Relaxed structures: amorphous Si61H22N17 at 2.310 g/cm³

A learned potential made each cell by melting and quenching, and DFT then relaxed it at 0 K.

A cell of the glass, at a fixed density (H26N20Si72), relaxed in r2SCAN+rVV10:
118
Lattice="11.8732 0 0 0 11.8732 0 0 0 11.8732" pbc="T T T"
Si 3.114 0.5 0.105
H 8.319 0.941 0.164
N 11.648 1.694 0.222
H 9.779 6.658 0.32
H 7.314 9.928 0.291
N 9.31 3.377 0.443
H 7.602 5.353 0.453
Si 5.152 3.321 0.684
H 3.885 10.151 0.7
Si 2.039 7.609 0.799
Si 4.61 5.558 0.909
Si 9.344 7.95 0.909
N 8.192 0.356 0.985
H 2.391 3.119 1.15
Si 6.786 11.269 1.068
Si 3.971 8.77 1.226
Si 11.119 9.451 1.25
N 10.833 11.161 1.234
Si 11.869 2.005 1.937
Si 9.545 0.104 2.068
Si 11.815 4.405 2.14
Si 9.272 3.087 2.21
Si 3.722 0.287 2.471
N 10.238 1.651 2.489
H 7.236 5.01 2.544
Si 5.199 2.114 2.664
N 6.611 10.656 2.667
N 10.166 4.439 2.853
Si 1.324 7.038 2.977
N 4.235 8.905 2.959
Si 8.666 7.394 3.08
Si 1.546 0.651 3.244
N 1.03 5.276 3.219
Si 4.429 5.78 3.247
Si 6.736 6.137 3.411
Si 11.69 8.879 3.437
Si 5.039 10.379 3.446
Si 7.434 2.3 3.498
Si 8.16 10.769 3.608
Si 3.399 7.712 3.978
Si 9.72 5.566 4.108
Si 4.285 3.627 4.182
H 1.69 1.846 4.427
H 11.717 3.333 4.361
Si 9.557 9.033 4.413
Si 0.529 10.87 4.597
Si 0.45 4.625 4.74
Si 8.354 0.716 5.001
Si 6.363 3.461 5.159
N 11.143 5.83 5.168
Si 7.694 5.322 5.356
Si 2.59 2.639 5.517
H 9.835 3.518 5.623
Si 10.567 0.16 5.651
Si 11.342 7.525 5.734
Si 5.362 10.091 5.821
N 1.582 4.005 5.895
H 7.834 7.894 6.031
Si 3.524 8.577 6.192
H 1.715 6.434 6.437
Si 1.335 9.536 6.416
Si 9.685 9.895 6.635
N 11.084 1.506 6.672
Si 9.963 2.865 6.944
Si 7.405 9.274 6.866
Si 5.932 2.241 7.039
Si 2.131 5.126 7.055
Si 5.002 0.084 7.193
Si 8.074 1.539 7.22
Si 7.433 6.734 7.192
Si 2.878 0.956 7.292
N 3.859 5.271 7.263
Si 10.338 7.818 7.802
Si 3.81 6.948 7.946
N 9.001 6.676 8.029
Si 4.845 4.07 8.123
H 8.329 0.413 8.161
Si 11.666 0.901 8.195
N 10.428 4.04 8.172
Si 1.43 11.181 8.167
H 3.141 1.905 8.41
N 1.327 4.961 8.549
H 0.925 8.929 8.547
H 10.443 0.485 8.908
N 0.566 2.255 8.916
Si 0.08 3.885 9.039
Si 9.447 5.282 8.983
H 3.951 3.529 9.186
Si 6.959 9.135 9.204
H 3.948 9.916 9.24
H 5.75 2.261 9.326
Si 5.22 10.718 9.257
Si 6.415 5.199 9.431
Si 1.941 6.391 9.409
Si 5.556 7.35 9.449
Si 0.186 7.961 9.432
H 1.362 2.079 9.53
N 8.06 4.644 9.842
H 10.338 5.954 9.935
H 7.827 1.343 10.093
H 9.948 2.153 10.158
Si 6.473 1.774 10.531
N 11.56 4.109 10.705
H 5.695 4.91 10.72
Si 1.542 11.09 10.683
H 10.251 11.776 10.704
Si 10.608 2.809 11.298
Si 5.257 11.856 11.28
Si 0.731 9.03 11.419
Si 2.591 5.656 11.531
Si 7.538 8.546 11.459
Si 11.408 0.044 11.623
Si 7.945 4.148 11.554
H 11.609 6.536 11.639
Si 3.024 2.841 11.657
N 6.646 3.014 11.699
Si 5.444 7.539 11.813
Si 0.356 5.198 11.861

A cell of the glass, at a fixed density (H26N20Si72), relaxed in r2SCAN+rVV10:
118
Lattice="11.8732 0 0 0 11.8732 0 0 0 11.8732" pbc="T T T"
N 10.661 6.785 0.02
H 9.382 8.978 0.204
Si 9.358 0.12 0.356
N 7.762 7.024 0.434
N 3.078 9.453 0.384
Si 1.898 8.207 0.487
Si 4.935 4.211 0.608
Si 7.365 5.341 0.792
Si 11.256 5.382 0.838
Si 9.354 7.609 0.773
Si 6.092 10.206 0.756
Si 11.542 11.364 0.959
H 10.082 4.53 1.062
H 4.585 7.216 1.104
Si 9.715 2.199 1.341
Si 3.821 0.812 1.541
Si 3.907 10.337 1.637
Si 0.244 1.764 1.703
Si 8.012 10.831 1.861
N 11.212 10.008 2.011
N 1.462 7.977 2.139
H 2.413 5.492 2.38
N 11.684 5.785 2.455
N 9.605 7.729 2.476
Si 9.675 9.469 2.718
H 1.598 10.437 2.795
Si 1.362 6.395 2.876
Si 0.656 9.316 2.886
Si 5.046 4.175 2.973
Si 7.335 4.434 3.03
Si 2.307 1.934 3.075
H 9.373 5.193 3.098
H 6.076 7.151 3.061
Si 8.627 2.46 3.349
Si 10.259 6.344 3.283
Si 5.103 0.638 3.523
Si 7.42 0.437 3.553
H 3.763 7.191 3.619
Si 5.001 6.378 3.738
Si 3.646 10.68 3.932
H 7.508 5.444 4.108
Si 4.286 2.588 4.468
N 0.016 8.959 4.466
Si 1.907 0.249 4.643
N 1.358 6.555 4.582
H 5.636 8.597 4.775
Si 10.431 10.008 4.776
H 7.677 7.758 4.872
N 10.503 6.552 4.963
Si 11.446 0.233 5.059
H 1.636 3.698 5.135
H 2.229 6.477 5.09
Si 10.17 2.302 5.162
H 5.329 6.235 5.185
Si 0.075 7.45 5.297
Si 4.658 9.426 5.517
N 10.941 3.809 5.626
Si 7.787 11.533 5.741
H 8.594 4.889 5.83
Si 10.011 5.241 5.991
H 7.338 2.698 6.093
Si 0.672 3.75 6.268
Si 7.896 8.105 6.302
Si 8.401 1.715 6.527
H 3.102 6.901 6.68
Si 9.23 9.958 6.712
Si 5.752 11.069 6.714
Si 2.098 0.297 6.971
Si 4.738 2.793 6.979
H 8.504 6.951 6.971
N 0.187 7.65 6.988
H 6.567 8.202 6.977
Si 3.255 8.354 6.988
H 4.304 5.111 7.171
Si 11.848 11.099 7.2
H 6.404 5.66 7.271
N 3.837 4.227 7.355
N 1.119 5.045 7.398
Si 1.063 9.076 7.43
N 10.326 5.698 7.623
Si 4.205 0.657 7.716
Si 1.252 2.21 7.86
Si 0.058 6.244 7.976
Si 2.384 4.171 8.226
Si 6.834 5.323 8.661
Si 8.3 1.669 8.802
Si 6.357 3.015 8.845
Si 5.939 10.124 8.797
Si 9.217 5.329 8.894
H 8.655 8.503 8.868
H 1.13 9.067 8.915
Si 4.191 8.599 9.08
Si 11.25 11.627 9.39
N 0.418 6.515 9.641
Si 11.769 2.047 9.75
Si 9.721 3.23 9.726
H 10.471 8.406 9.749
Si 7.931 9.473 9.726
N 2.599 4.619 9.887
Si 8.983 11.571 9.945
Si 4.653 11.721 9.882
H 9.43 6.308 9.969
Si 5.46 6.875 9.999
H 3.736 2.292 10.104
Si 11.411 7.671 10.603
Si 3.073 10.143 10.593
Si 1.494 5.646 10.681
Si 0.765 10.489 10.913
Si 3.15 3.324 10.995
Si 6.364 2.703 11.206
N 0.617 8.774 11.33
Si 6.823 8.217 11.364
Si 0.962 2.895 11.69
Si 8.504 3.511 11.705
N 0.561 4.626 11.748
N 2.443 6.711 11.669
Si 5.526 0.629 11.821
Si 4.152 6.353 11.84

A cell of the glass, at a fixed density (H26N20Si72), relaxed in r2SCAN+rVV10:
118
Lattice="11.8732 0 0 0 11.8732 0 0 0 11.8732" pbc="T T T"
Si 6.622 3.452 0.137
H 1.345 9.107 0.146
Si 3.676 4.343 0.28
Si 5.692 5.698 0.446
H 3.133 7.535 0.529
H 3.109 10.066 0.483
N 9.871 4.194 0.74
Si 9.488 5.889 0.752
H 11.754 10.058 0.843
N 11.001 6.781 0.904
Si 4.366 9.443 0.931
H 7.682 9.794 0.9
Si 10.661 11.051 0.985
H 11.168 0.554 1.112
H 9.032 1.857 1.413
Si 4.426 0.325 1.523
H 6.789 2.798 1.474
N 5.345 10.731 1.497
H 2.857 6.033 1.71
H 0.97 1.438 1.82
N 6.288 6.675 1.799
Si 6.94 10.376 2.023
Si 9.387 3.137 2.054
H 3.129 0.049 2.188
H 5.17 1.333 2.312
N 4.166 8.384 2.272
Si 7.884 6.206 2.395
Si 3.106 3.624 2.496
Si 11.561 7.277 2.46
N 9.922 10.581 2.485
H 6.922 0.777 2.648
Si 2.914 7.221 2.556
N 7.563 11.872 2.553
N 1.324 7.869 2.681
Si 5.702 7.877 2.914
Si 1.255 2.24 3.043
N 6.951 9.061 3.211
H 9.902 1.133 3.26
Si 7.562 4.078 3.303
Si 10.424 9.146 3.294
Si 9.06 11.805 3.338
H 2.334 10.052 3.634
Si 10.971 3.227 3.737
Si 8.393 8.109 3.747
Si 5.188 3.599 3.771
Si 1.426 8.954 4.049
Si 11.081 5.585 4.098
N 3.337 6.624 4.131
H 4.387 10.898 4.071
Si 2.91 4.977 4.37
N 11.727 9.612 4.36
Si 1.774 0.784 4.792
Si 4.863 7.166 4.876
N 8.807 11.545 5.008
Si 3.963 0.02 5.092
H 6.261 11.088 5.066
Si 0.189 11.029 5.33
Si 5.197 1.979 5.42
Si 7.792 4.861 5.497
Si 9.346 6.651 5.501
Si 0.896 4.738 5.563
Si 5.47 5.153 5.657
Si 7.281 0.004 5.76
N 6.888 1.685 5.779
Si 10.335 2.421 5.941
Si 10.16 0.102 6.089
Si 2.111 8.171 6.158
Si 8.069 2.818 6.46
Si 4.4 8.43 6.741
Si 1.643 1.986 6.803
H 8.96 9.272 6.943
Si 0.964 6.378 7.102
Si 1.401 10.186 7.132
Si 3.855 10.689 7.131
Si 3.832 2.689 7.187
Si 11.851 3.5 7.383
N 7.467 11.442 7.407
Si 10.628 6.834 7.546
Si 9.005 10.628 7.554
Si 4.323 4.878 7.686
H 7.861 6.557 7.889
Si 1.727 0.295 8.422
Si 7.831 3.642 8.622
Si 8.897 5.674 8.564
Si 2.45 5.792 8.743
Si 6.667 0.211 8.825
Si 4.726 1.617 8.998
Si 5.049 8.231 9.043
N 9.421 10.594 9.166
Si 0.992 9.529 9.323
Si 5.013 10.541 9.265
Si 5.79 4.518 9.418
Si 2.795 7.97 9.476
Si 11.071 7.921 9.617
H 10.544 1.067 9.703
N 7.842 0.799 9.959
H 10.324 3.673 10.033
Si 9.461 0.162 10.125
H 1.84 2.965 10.168
Si 6.286 6.64 10.288
Si 3.545 0.057 10.431
N 9.553 8.206 10.462
Si 8.084 2.428 10.556
Si 1.93 4.403 10.582
Si 8.631 6.717 10.614
Si 8.901 9.74 10.566
Si 1.225 11.547 10.555
H 7.435 9.626 10.696
H 9.377 2.085 11.239
Si 4.72 2.503 11.158
N 0.376 4.85 11.201
Si 10.978 3.689 11.359
Si 0.124 6.539 11.379
N 9.581 11.031 11.545
Si 1.975 7.847 11.568
H 11.574 2.376 11.69
H 5.075 8.754 11.698
N 4.154 0.938 11.823

A cell of the glass, at a fixed density (H26N20Si72), relaxed in r2SCAN+rVV10:
118
Lattice="11.8732 0 0 0 11.8732 0 0 0 11.8732" pbc="T T T"
N 3.338 3.688 0.084
N 8.889 4.122 0.055
Si 3.175 5.416 0.096
Si 9.541 5.669 0.464
H 0.837 2.805 0.565
N 6.112 3.905 0.575
H 1.871 5.778 0.682
H 10.594 10.992 0.714
Si 3.593 9.683 0.841
N 7.643 1.618 0.868
N 3.333 11.407 0.852
Si 7.679 3.307 1.016
Si 6.103 5.596 1.008
H 11.322 0.852 1.32
N 10.211 10.27 1.315
N 4.334 5.749 1.446
H 2.388 8.973 1.364
Si 8.491 10.422 1.473
H 5.945 7.88 1.663
N 11.612 7.961 1.73
H 4.183 6.703 1.787
N 9.69 5.931 2.148
H 0.359 5.467 2.168
Si 8.04 0.662 2.271
N 1.844 1.377 2.309
Si 3.223 0.361 2.37
H 8.067 3.487 2.42
Si 5.263 8.975 2.447
Si 11.284 9.531 2.407
Si 0.299 0.579 2.5
H 4.396 1.257 2.542
H 0.833 3.744 2.494
N 6.888 5.567 2.549
Si 11.277 6.471 2.642
N 0.645 10.741 2.731
Si 3.801 4.619 2.888
H 1.77 6.951 2.929
Si 2.023 2.999 2.965
Si 8.444 5.789 3.322
Si 7.316 9.775 3.414
H 10.622 9.228 3.705
N 3.144 11.238 3.811
N 11.344 1.163 3.913
Si 9.633 1.559 3.933
Si 5.926 4.672 3.853
Si 2.677 6.333 3.939
Si 6.563 0.259 4.079
Si 1.604 10.497 4.184
Si 4.338 7.874 4.355
H 1.683 9.045 4.421
Si 8.801 3.653 4.523
Si 8.01 7.811 4.614
Si 6.575 2.678 4.956
Si 11.383 6.214 5.015
Si 4.357 11.786 4.995
Si 1.956 2.758 5.239
Si 6.075 6.6 5.199
H 3.906 8.919 5.319
Si 0.33 1.054 5.479
Si 1.511 5.073 5.474
N 0.815 11.212 5.585
Si 4.153 2.19 5.682
Si 9.012 0.872 6.14
Si 9.89 4.844 6.157
H 8.759 5.736 6.578
Si 11.633 7.889 6.607
Si 11.705 10.234 6.713
Si 8.399 8.752 6.784
Si 4.731 10.554 7.013
Si 7.322 2.041 7.075
Si 9.431 10.745 7.174
Si 10.869 1.537 7.367
Si 2.328 5.572 7.528
Si 6.109 6.727 7.458
Si 1.779 7.781 7.68
Si 6.298 8.977 7.778
Si 5.908 0.4 8.032
Si 4.351 2.028 7.983
Si 10.974 3.765 7.95
H 1.665 0.52 8.204
Si 9.764 7.51 8.268
Si 4.402 5.592 8.363
Si 2.986 9.635 8.452
Si 1.367 3.783 8.594
Si 7.54 3.689 8.753
Si 7.871 6.015 8.815
Si 0.69 9.635 8.827
Si 2.325 1.655 8.885
Si 5.287 3.689 9.239
H 0.142 6.217 9.323
H 6.317 11.749 9.363
Si 11.13 0.518 9.492
N 10.441 4.164 9.592
Si 9.407 10.827 9.645
H 0.451 11.434 9.595
Si 10.663 8.875 10.04
Si 6.314 8.99 10.168
H 3.929 11.383 10.213
H 7.196 1.7 10.26
N 1.205 4.153 10.332
Si 11.668 5.148 10.294
Si 4.193 6.661 10.343
Si 9.135 3.366 10.365
H 11.501 1.54 10.506
Si 3.999 8.964 10.488
N 2.373 1.496 10.653
H 9.423 1.942 10.651
Si 6.556 6.707 10.798
Si 7.583 10.644 11.18
Si 3.643 0.474 11.291
Si 6.727 0.927 11.432
Si 1.854 2.972 11.402
H 1.206 7.662 11.395
Si 4.911 3.145 11.457
N 5.052 1.425 11.595
N 11.112 5.965 11.69
H 8.698 6.781 11.808
Si 11.669 7.635 11.868

A cell of the glass, at a fixed density (H26N20Si72), relaxed in r2SCAN+rVV10:
118
Lattice="11.8732 0 0 0 11.8732 0 0 0 11.8732" pbc="T T T"
N 0.038 8.875 0.014
N 6.101 2.994 0.08
Si 6.349 4.645 0.326
N 7.999 5.073 0.299
H 9.829 6.88 0.703
Si 8.376 6.678 0.78
N 4.66 10.256 0.818
Si 5.1 1.823 0.853
H 10.348 4.239 0.95
Si 4.244 8.566 0.985
N 2.533 8.566 1.129
Si 9.646 0.424 1.476
H 2.632 0.712 1.71
N 6.088 0.686 1.692
N 5.559 5.286 1.684
Si 11.517 8.869 1.733
H 7.079 10.209 1.738
N 4.135 2.776 1.909
H 2.947 5.134 1.913
Si 9.445 9.98 1.911
Si 5.779 10.884 1.94
H 2.012 10.984 2.034
Si 0.897 3.231 2.211
Si 7.606 1.219 2.346
Si 4.184 4.443 2.342
N 7.781 6.984 2.346
H 7.605 2.703 2.355
N 5.081 8.039 2.413
Si 1.748 9.582 2.389
Si 2.758 1.908 2.569
Si 6.098 6.665 2.612
Si 10.963 1.817 2.909
Si 11.21 6.877 3.051
H 7.265 4.471 3.498
N 5.372 10.586 3.616
Si 0.628 5.034 3.743
Si 8.968 6.983 3.683
H 4.278 4.584 3.819
H 1.323 11.717 3.795
H 3.061 1.48 3.943
Si 4.814 8.913 3.939
N 7.568 0.671 4.02
H 5.898 6.282 4.012
Si 9.042 9.286 4.25
Si 2.542 8.835 4.391
Si 0.087 0.31 4.488
Si 9.823 3.223 4.539
Si 8.107 4.984 4.619
H 5.683 2.954 4.818
Si 0.913 7.172 4.813
Si 6.318 11.482 4.803
Si 8.482 1.51 5.188
H 2.674 3.283 5.208
H 3.554 0.296 5.258
Si 11.861 3.636 5.503
H 3.689 6.459 5.543
Si 10.838 10.348 5.459
N 5.246 2.634 5.679
Si 7.413 9.793 5.872
Si 5.835 8.174 5.987
Si 3.799 3.418 6.167
Si 6.62 5.908 6.285
H 9.4 7.386 6.337
Si 5.916 1.232 6.428
Si 2.809 0.134 6.541
Si 0.869 1.45 6.457
Si 2.412 9.738 6.525
Si 4.269 5.596 6.633
Si 0.313 8.764 6.637
N 7.651 1.572 6.667
H 11.731 0.578 7.271
H 3.429 2.741 7.427
Si 10.183 11.452 7.541
Si 11.753 4.493 7.594
Si 4.175 8.722 7.738
Si 9.221 7.61 7.817
Si 8.898 1.62 7.947
Si 8.464 9.864 7.911
Si 4.519 0.47 8.107
Si 8.031 5.628 8.137
H 5.193 4.463 8.45
Si 3.289 6.636 8.532
Si 1.074 2.762 8.602
Si 9.728 3.991 8.574
Si 11.34 7.873 8.632
Si 0.929 6.129 8.799
H 2.099 11.827 8.894
Si 6.367 4.651 9.346
H 6.272 7.703 9.316
Si 4.996 10.383 9.295
Si 11.028 11.02 9.685
Si 7.314 10.54 9.825
Si 4.257 1.841 9.947
Si 8.021 0.899 9.955
Si 2.836 3.679 10.037
Si 1.315 11.681 10.153
Si 6.444 2.535 10.272
N 10.137 4.436 10.262
H 2.042 8.191 10.38
Si 0.247 1.83 10.617
Si 10.73 8.959 10.599
Si 11.746 5.157 10.698
Si 3.907 6.16 10.717
Si 6.175 7.368 10.75
N 5.717 5.576 10.759
Si 10.055 0.776 11.054
N 2.265 10.672 11.212
Si 3.965 11.077 11.333
N 4.66 7.705 11.442
N 4.276 0.909 11.479
Si 8.539 9.264 11.48
H 11.417 6.291 11.602
N 7.603 7.763 11.567
Si 1.723 9.043 11.551
H 8.791 2.705 11.795
Si 1.204 3.567 11.758
Si 9.333 4.068 11.75
H 2.897 5.924 11.774

A cell of the glass, at a fixed density (H26N20Si72), relaxed in r2SCAN+rVV10:
118
Lattice="11.8732 0 0 0 11.8732 0 0 0 11.8732" pbc="T T T"
H 10.102 6.737 0.083
Si 5.911 4.617 0.298
Si 11.284 2.115 0.546
H 11.383 5.249 0.818
H 4.27 8.949 0.766
H 8.806 5.242 0.946
Si 8.92 2.299 1.08
H 7.405 7.645 1.095
Si 1.958 6.866 1.246
Si 7.405 0.371 1.281
N 11.725 9.371 1.433
Si 3.225 0.024 1.516
H 3.18 6.057 1.536
Si 5.246 1.266 1.557
H 5.167 6.929 1.645
Si 1.609 1.75 1.704
H 5.547 4.726 1.746
H 0.76 6.14 1.651
Si 9.998 9.133 1.663
H 9.762 7.711 1.984
Si 6.376 7.565 2.175
H 3.278 10.705 2.383
H 10.977 3.934 2.463
N 2.062 8.121 2.479
Si 0.66 9.034 2.905
N 9.497 10.093 3.016
H 11.357 0.481 3.076
Si 7.98 10.939 3.112
Si 8.247 3.127 3.224
H 9.856 6.325 3.315
Si 6.034 2.384 3.413
Si 6.125 9.526 3.384
H 4.332 7.181 3.524
Si 11.521 3.859 3.843
N 1.18 10.411 3.764
N 8.061 4.78 3.89
Si 7.22 6.264 3.932
Si 2.934 7.497 3.851
Si 1.5 2.46 3.967
N 11.345 8.337 4.065
N 0.21 5.483 4.191
Si 0.157 11.733 4.228
H 5.628 5.535 4.281
Si 10.859 6.683 4.342
Si 10.176 9.581 4.533
H 6.617 8.762 4.599
N 7.94 11.701 4.673
Si 5.209 4.025 4.752
Si 1.766 5.789 4.843
Si 5.04 10.992 4.927
N 1.149 1.072 5.004
Si 9.822 2.675 4.952
N 3.398 11.361 4.992
Si 6.6 0.892 5.095
Si 2.196 10.109 5.143
Si 2.972 3.862 5.181
N 2.851 8.548 5.229
N 10.875 10.973 5.266
Si 8.482 4.436 5.621
N 8.856 9.17 5.559
Si 8.005 7.645 5.844
Si 2.522 0.59 6.013
Si 8.059 10.648 6.065
Si 9.701 6.235 6.323
H 3.399 1.708 6.392
N 1.64 6.396 6.504
Si 6.411 3.871 6.731
Si 2.836 7.653 6.75
H 4.183 7.011 6.822
N 2.894 3.921 6.919
Si 5.874 10.087 6.902
Si 10.353 1.762 7.042
Si 11.084 11.301 6.974
H 8.879 11.442 7.016
Si 7.108 1.726 7.294
Si 1.462 10.856 7.288
Si 1.67 5.013 7.553
Si 6.635 8.03 7.692
N 8.811 1.9 7.832
Si 11.643 3.68 7.899
N 5.504 4.818 7.927
H 4.431 0.844 8.205
Si 3.913 4.226 8.268
Si 10.271 5.478 8.408
Si 10.321 9.634 8.434
Si 2.335 9.074 8.549
Si 5.213 11.515 8.601
H 2.17 1.365 8.807
Si 8.011 9.551 8.818
Si 6.222 6.053 8.92
N 2.7 5.345 8.955
H 4.041 3.043 9.13
H 0.346 3.2 9.19
Si 11.073 7.527 9.201
Si 8.749 1.688 9.585
Si 7.247 11.615 9.608
Si 8.349 5.461 9.798
Si 3.894 10.091 9.87
Si 1.554 1.205 10.154
Si 11.045 1.111 10.318
Si 1.08 8.173 10.349
H 5.389 1.978 10.394
H 11.268 4.708 10.452
Si 10.633 10.726 10.499
Si 2.722 5.675 10.656
Si 9.388 7.341 10.792
Si 5.03 6.39 10.911
Si 2.434 11.221 11.307
N 1.956 7.072 11.37
Si 5.089 8.827 11.396
N 1.842 4.41 11.499
Si 4.828 2.641 11.603
Si 2.482 2.787 11.65
Si 8.945 9.504 11.552
Si 6.912 10.486 11.617
Si 0.074 4.309 11.709
Si 0.504 9.898 11.747
Si 8.199 4.256 11.856
